Relaxed structures from a DFT study of SiH3SiH2 adsorbed on Ni/Si-terminated NiSi(111)

They can include metastable forms and reference structures, such as a clean host or a free molecule. Learned potentials proposed many of the starting structures, and made any amorphous part.

A slab (H5Ni42Si50), relaxed in rev-vdW-DF2 with the first 51 atoms held:
97
Lattice="12.2077 0 0 -3.6401 9.4845 0 0 0 25" pbc="T T F"
Si 10.925 0.632 6
Si 5.643 3.794 6
Si 0.36 6.955 6
Ni 10.224 2.833 6.214
Ni 4.942 5.995 6.214
Ni -0.341 9.156 6.214
Si 5.426 0.475 6.349
Si 0.144 3.637 6.349
Si 7.069 6.798 6.349
Si 1.746 1.488 6.425
Si 8.671 4.65 6.425
Si 3.389 7.811 6.425
Ni 3.874 2.291 6.56
Ni -1.409 5.453 6.56
Ni 5.516 8.614 6.56
Si 8.455 1.331 6.774
Si 3.172 4.492 6.774
Si -2.11 7.654 6.774
Ni 6.365 2.25 7.511
Ni 1.083 5.412 7.511
Ni 8.008 8.573 7.511
Ni -0.119 1.743 7.78
Ni 6.806 4.905 7.78
Ni 1.523 8.066 7.78
Si 9.998 2.662 8.517
Si 4.716 5.824 8.517
Si -0.567 8.985 8.517
Ni 2.372 1.702 8.731
Ni 9.297 4.863 8.731
Ni 4.015 8.025 8.731
Si 6.102 0.357 8.942
Si 4.499 2.505 8.866
Si 0.82 3.518 8.942
Si -0.783 5.667 8.866
Si 7.745 6.68 8.942
Si 6.142 8.828 8.866
Ni 8.229 1.16 9.077
Ni 2.947 4.321 9.077
Ni -2.336 7.483 9.077
Si 0.603 0.2 9.291
Si 7.528 3.361 9.291
Si 2.246 6.522 9.291
Ni 10.721 1.119 10.028
Ni 5.438 4.28 10.028
Ni 0.156 7.441 10.028
Ni 4.236 0.612 10.296
Ni -1.046 3.773 10.296
Ni 5.879 6.934 10.296
Si 2.147 1.531 11.033
Si 9.072 4.692 11.033
Si 3.789 7.854 11.033
Ni 6.726 0.553 11.228
Ni 1.44 3.722 11.222
Ni 8.35 6.876 11.24
Si 8.867 1.36 11.406
Si 3.574 4.524 11.403
Si -1.712 7.668 11.414
Si 5.164 2.367 11.468
Ni 7.306 3.151 11.549
Si -0.119 5.531 11.5
Si 6.808 8.704 11.458
Ni 0.378 0.01 11.578
Ni 2.023 6.335 11.582
Si -0.316 2.232 11.795
Si 1.318 8.548 11.799
Si 6.593 5.373 11.856
Ni 9.77 3.154 12.537
Ni -0.8 9.466 12.54
Ni 4.474 6.308 12.596
Ni 3.275 2.608 12.84
Ni 4.909 8.99 12.831
Ni -2.016 5.793 12.866
Si 6.536 0.3 13.631
Si 1.267 3.48 13.623
Si 8.164 6.67 13.609
Ni 5.717 2.526 13.686
Ni 0.429 5.709 13.727
Ni 7.362 8.896 13.678
Si 0.935 0.068 13.94
Si 7.85 3.212 13.901
Si 9.501 1.274 14.031
Ni -0.497 1.89 13.989
Si 4.178 4.382 13.963
Si 2.557 6.415 13.959
Si -1.088 7.584 14.039
Ni 1.12 8.213 13.994
Ni 6.403 5.064 14.14
Si 4.178 0.928 14.246
Si -1.096 4.091 14.248
Si 5.757 7.387 14.226
H 6.459 4.912 15.843
Si 5.926 6.351 16.285
H 8.96 7.02 16.722
H 4.662 6.046 17.025
Si 7.722 7.182 17.543
H 7.515 8.627 17.853
H 7.872 6.419 18.819

A slab (H5Ni42Si50), relaxed in rev-vdW-DF2 with the first 51 atoms held:
97
Lattice="12.2077 0 0 -3.6401 9.4845 0 0 0 25" pbc="T T F"
Si 10.925 0.632 6
Si 5.643 3.794 6
Si 0.36 6.955 6
Ni 10.224 2.833 6.214
Ni 4.942 5.995 6.214
Ni -0.341 9.156 6.214
Si 5.426 0.475 6.349
Si 0.144 3.637 6.349
Si 7.069 6.798 6.349
Si 1.746 1.488 6.425
Si 8.671 4.65 6.425
Si 3.389 7.811 6.425
Ni 3.874 2.291 6.56
Ni -1.409 5.453 6.56
Ni 5.516 8.614 6.56
Si 8.455 1.331 6.774
Si 3.172 4.492 6.774
Si -2.11 7.654 6.774
Ni 6.365 2.25 7.511
Ni 1.083 5.412 7.511
Ni 8.008 8.573 7.511
Ni -0.119 1.743 7.78
Ni 6.806 4.905 7.78
Ni 1.523 8.066 7.78
Si 9.998 2.662 8.517
Si 4.716 5.824 8.517
Si -0.567 8.985 8.517
Ni 2.372 1.702 8.731
Ni 9.297 4.863 8.731
Ni 4.015 8.025 8.731
Si 6.102 0.357 8.942
Si 4.499 2.505 8.866
Si 0.82 3.518 8.942
Si -0.783 5.667 8.866
Si 7.745 6.68 8.942
Si 6.142 8.828 8.866
Ni 8.229 1.16 9.077
Ni 2.947 4.321 9.077
Ni -2.336 7.483 9.077
Si 0.603 0.2 9.291
Si 7.528 3.361 9.291
Si 2.246 6.522 9.291
Ni 10.721 1.119 10.028
Ni 5.438 4.28 10.028
Ni 0.156 7.441 10.028
Ni 4.236 0.612 10.296
Ni -1.046 3.773 10.296
Ni 5.879 6.934 10.296
Si 2.147 1.531 11.033
Si 9.072 4.692 11.033
Si 3.789 7.854 11.033
Ni 6.723 0.561 11.222
Ni 1.425 3.714 11.239
Ni 8.369 6.876 11.228
Si 8.857 1.363 11.403
Si 3.571 4.507 11.414
Si -1.698 7.683 11.406
Si 5.164 2.369 11.5
Si -0.117 5.543 11.458
Si 6.807 8.69 11.468
Ni -3.259 9.474 11.549
Ni 7.306 3.173 11.582
Ni 2.021 6.333 11.578
Si 6.6 5.387 11.799
Si 1.326 8.555 11.794
Si -0.333 2.212 11.855
Ni 4.483 6.304 12.54
Ni -0.795 9.477 12.537
Ni 9.757 3.147 12.597
Ni -2.016 5.828 12.831
Ni 4.918 8.931 12.84
Ni 3.267 2.631 12.866
Si 6.549 0.318 13.624
Si 1.24 3.508 13.608
Si 8.179 6.623 13.631
Ni 5.711 2.547 13.726
Ni 0.438 5.734 13.678
Ni 7.36 8.848 13.685
Si 0.926 0.05 13.901
Si 2.578 6.392 13.94
Si 9.461 1.22 13.963
Si 7.84 3.253 13.96
Si 4.195 4.422 14.038
Ni 6.402 5.052 13.994
Si -1.063 7.597 14.031
Ni 1.145 8.213 13.989
Ni -0.522 1.902 14.139
Si 4.186 0.93 14.248
Si -1.167 4.225 14.226
Si 5.821 7.251 14.246
H -0.469 1.748 15.842
Si -0.991 3.191 16.286
H 2.054 3.812 16.714
H 9.954 2.891 17.032
Si 0.819 4.008 17.533
H 0.638 5.46 17.824
H 0.956 3.257 18.817

A slab (H5Ni42Si50), relaxed in rev-vdW-DF2 with the first 51 atoms held:
97
Lattice="12.2077 0 0 -3.6401 9.4845 0 0 0 25" pbc="T T F"
Si 10.925 0.632 6
Si 5.643 3.794 6
Si 0.36 6.955 6
Ni 10.224 2.833 6.214
Ni 4.942 5.995 6.214
Ni -0.341 9.156 6.214
Si 5.426 0.475 6.349
Si 0.144 3.637 6.349
Si 7.069 6.798 6.349
Si 1.746 1.488 6.425
Si 8.671 4.65 6.425
Si 3.389 7.811 6.425
Ni 3.874 2.291 6.56
Ni -1.409 5.453 6.56
Ni 5.516 8.614 6.56
Si 8.455 1.331 6.774
Si 3.172 4.492 6.774
Si -2.11 7.654 6.774
Ni 6.365 2.25 7.511
Ni 1.083 5.412 7.511
Ni 8.008 8.573 7.511
Ni -0.119 1.743 7.78
Ni 6.806 4.905 7.78
Ni 1.523 8.066 7.78
Si 9.998 2.662 8.517
Si 4.716 5.824 8.517
Si -0.567 8.985 8.517
Ni 2.372 1.702 8.731
Ni 9.297 4.863 8.731
Ni 4.015 8.025 8.731
Si 6.102 0.357 8.942
Si 4.499 2.505 8.866
Si 0.82 3.518 8.942
Si -0.783 5.667 8.866
Si 7.745 6.68 8.942
Si 6.142 8.828 8.866
Ni 8.229 1.16 9.077
Ni 2.947 4.321 9.077
Ni -2.336 7.483 9.077
Si 0.603 0.2 9.291
Si 7.528 3.361 9.291
Si 2.246 6.522 9.291
Ni 10.721 1.119 10.028
Ni 5.438 4.28 10.028
Ni 0.156 7.441 10.028
Ni 4.236 0.612 10.296
Ni -1.046 3.773 10.296
Ni 5.879 6.934 10.296
Si 2.147 1.531 11.033
Si 9.072 4.692 11.033
Si 3.789 7.854 11.033
Ni 6.726 0.562 11.224
Ni 8.364 6.88 11.229
Ni 1.417 3.718 11.261
Si 8.864 1.365 11.424
Si 3.569 4.502 11.417
Si -1.703 7.683 11.399
Si 5.163 2.367 11.505
Si -0.115 5.543 11.453
Si 6.803 8.692 11.467
Ni -3.263 9.477 11.546
Ni 7.306 3.17 11.577
Ni 2.023 6.332 11.579
Si -0.332 2.209 11.835
Si 6.601 5.384 11.798
Si 1.333 8.554 11.793
Ni 4.483 6.301 12.539
Ni -0.786 9.469 12.526
Ni 9.76 3.151 12.623
Ni -2.008 5.818 12.804
Ni 4.922 8.933 12.845
Ni 3.262 2.627 12.873
Si 6.554 0.32 13.627
Si 1.22 3.493 13.639
Si 8.188 6.6 13.631
Ni 5.708 2.545 13.731
Ni 0.441 5.721 13.667
Ni 7.372 8.836 13.681
Si 0.94 0.026 13.873
Si 2.579 6.384 13.938
Si 9.483 1.216 13.991
Si 7.833 3.255 13.95
Si 4.192 4.418 14.039
Ni 6.397 5.049 13.994
Si -1.052 7.575 14.019
Ni 1.153 8.208 13.988
Ni -0.497 1.884 14.081
Si 4.186 0.922 14.248
Si 5.831 7.249 14.238
Si -1.187 4.228 14.27
H -0.323 1.555 15.931
Si -1.604 4.231 16.581
H 1.368 3.015 16.891
H 9.235 3.711 16.899
Si -0.046 2.562 17.061
H -1.394 5.548 17.258
H -0.183 1.797 18.34

A slab (H5Ni42Si50), relaxed in rev-vdW-DF2 with the first 51 atoms held:
97
Lattice="12.2077 0 0 -3.6401 9.4845 0 0 0 25" pbc="T T F"
Si 10.925 0.632 6
Si 5.643 3.794 6
Si 0.36 6.955 6
Ni 10.224 2.833 6.214
Ni 4.942 5.995 6.214
Ni -0.341 9.156 6.214
Si 5.426 0.475 6.349
Si 0.144 3.637 6.349
Si 7.069 6.798 6.349
Si 1.746 1.488 6.425
Si 8.671 4.65 6.425
Si 3.389 7.811 6.425
Ni 3.874 2.291 6.56
Ni -1.409 5.453 6.56
Ni 5.516 8.614 6.56
Si 8.455 1.331 6.774
Si 3.172 4.492 6.774
Si -2.11 7.654 6.774
Ni 6.365 2.25 7.511
Ni 1.083 5.412 7.511
Ni 8.008 8.573 7.511
Ni -0.119 1.743 7.78
Ni 6.806 4.905 7.78
Ni 1.523 8.066 7.78
Si 9.998 2.662 8.517
Si 4.716 5.824 8.517
Si -0.567 8.985 8.517
Ni 2.372 1.702 8.731
Ni 9.297 4.863 8.731
Ni 4.015 8.025 8.731
Si 6.102 0.357 8.942
Si 4.499 2.505 8.866
Si 0.82 3.518 8.942
Si -0.783 5.667 8.866
Si 7.745 6.68 8.942
Si 6.142 8.828 8.866
Ni 8.229 1.16 9.077
Ni 2.947 4.321 9.077
Ni -2.336 7.483 9.077
Si 0.603 0.2 9.291
Si 7.528 3.361 9.291
Si 2.246 6.522 9.291
Ni 10.721 1.119 10.028
Ni 5.438 4.28 10.028
Ni 0.156 7.441 10.028
Ni 4.236 0.612 10.296
Ni -1.046 3.773 10.296
Ni 5.879 6.934 10.296
Si 2.147 1.531 11.033
Si 9.072 4.692 11.033
Si 3.789 7.854 11.033
Ni 6.722 0.554 11.229
Ni 1.441 3.721 11.226
Ni 8.352 6.885 11.254
Si 8.857 1.353 11.408
Si 3.579 4.511 11.423
Si -1.71 7.663 11.417
Si 5.17 2.367 11.484
Si -0.115 5.529 11.5
Si 6.809 8.701 11.466
Ni 0.378 0.006 11.578
Ni 7.304 3.172 11.576
Ni 2.027 6.331 11.58
Si -0.314 2.228 11.791
Si 6.603 5.382 11.771
Si 1.319 8.546 11.799
Ni 9.771 3.142 12.542
Ni -0.803 9.458 12.544
Ni 4.479 6.301 12.59
Ni 4.925 8.949 12.83
Ni 3.283 2.606 12.851
Ni -2.013 5.781 12.867
Si 6.555 0.272 13.635
Si 1.276 3.46 13.632
Ni 5.73 2.509 13.707
Ni 0.44 5.693 13.725
Si 8.152 6.616 13.652
Ni 7.359 8.851 13.686
Si 0.924 0.036 13.937
Si 7.865 3.184 13.938
Ni 6.43 4.999 13.942
Si 2.573 6.402 13.949
Si 9.51 1.232 14.008
Ni -0.492 1.868 13.981
Si 4.217 4.379 14.009
Si -1.078 7.564 14.033
Ni 1.124 8.194 13.992
Si 4.198 0.912 14.236
Si -1.083 4.073 14.239
Si 5.783 7.276 14.279
H 7.025 0.287 16.589
Si 5.328 7.238 16.593
H 4.302 6.188 16.899
H 9.295 0.867 17.241
H 6.594 6.866 17.303
Si 4.577 9.325 17.377
H 4.187 9.222 18.816

A slab (H5Ni42Si50), relaxed in rev-vdW-DF2 with the first 51 atoms held:
97
Lattice="12.2077 0 0 -3.6401 9.4845 0 0 0 25" pbc="T T F"
Si 10.925 0.632 6
Si 5.643 3.794 6
Si 0.36 6.955 6
Ni 10.224 2.833 6.214
Ni 4.942 5.995 6.214
Ni -0.341 9.156 6.214
Si 5.426 0.475 6.349
Si 0.144 3.637 6.349
Si 7.069 6.798 6.349
Si 1.746 1.488 6.425
Si 8.671 4.65 6.425
Si 3.389 7.811 6.425
Ni 3.874 2.291 6.56
Ni -1.409 5.453 6.56
Ni 5.516 8.614 6.56
Si 8.455 1.331 6.774
Si 3.172 4.492 6.774
Si -2.11 7.654 6.774
Ni 6.365 2.25 7.511
Ni 1.083 5.412 7.511
Ni 8.008 8.573 7.511
Ni -0.119 1.743 7.78
Ni 6.806 4.905 7.78
Ni 1.523 8.066 7.78
Si 9.998 2.662 8.517
Si 4.716 5.824 8.517
Si -0.567 8.985 8.517
Ni 2.372 1.702 8.731
Ni 9.297 4.863 8.731
Ni 4.015 8.025 8.731
Si 6.102 0.357 8.942
Si 4.499 2.505 8.866
Si 0.82 3.518 8.942
Si -0.783 5.667 8.866
Si 7.745 6.68 8.942
Si 6.142 8.828 8.866
Ni 8.229 1.16 9.077
Ni 2.947 4.321 9.077
Ni -2.336 7.483 9.077
Si 0.603 0.2 9.291
Si 7.528 3.361 9.291
Si 2.246 6.522 9.291
Ni 10.721 1.119 10.028
Ni 5.438 4.28 10.028
Ni 0.156 7.441 10.028
Ni 4.236 0.612 10.296
Ni -1.046 3.773 10.296
Ni 5.879 6.934 10.296
Si 2.147 1.531 11.033
Si 9.072 4.692 11.033
Si 3.789 7.854 11.033
Ni 6.722 0.561 11.222
Ni 1.425 3.715 11.244
Ni 8.368 6.876 11.229
Si 8.856 1.363 11.4
Si 3.57 4.507 11.415
Si -1.698 7.682 11.407
Si 5.163 2.369 11.5
Si -0.118 5.543 11.461
Si 6.806 8.69 11.467
Ni -3.259 9.473 11.549
Ni 7.305 3.173 11.579
Ni 2.019 6.332 11.58
Si 6.599 5.387 11.8
Si 1.326 8.555 11.794
Si -0.329 2.212 11.855
Ni 4.481 6.304 12.543
Ni -0.795 9.476 12.537
Ni 9.762 3.147 12.591
Ni -2.018 5.826 12.832
Ni 4.918 8.929 12.84
Ni 3.267 2.631 12.867
Si 6.552 0.316 13.626
Si 1.236 3.505 13.618
Si 8.177 6.621 13.632
Ni 5.716 2.546 13.725
Ni 0.432 5.728 13.686
Ni 7.361 8.847 13.684
Si 0.925 0.05 13.9
Si 9.464 1.22 13.949
Si 7.844 3.262 13.948
Si 2.574 6.389 13.941
Si 4.196 4.419 14.037
Ni 6.4 5.053 13.994
Si -1.065 7.597 14.031
Ni 1.144 8.211 13.988
Ni -0.517 1.903 14.139
Si 4.19 0.928 14.243
Si -1.18 4.223 14.236
Si 5.819 7.253 14.251
H -0.494 1.736 15.833
Si -1.116 3.141 16.285
H 8.693 1.2 17.064
H -0.003 3.671 17.133
H 8.075 3.542 17.326
Si 9.169 2.545 17.507
H 9.539 2.483 18.955
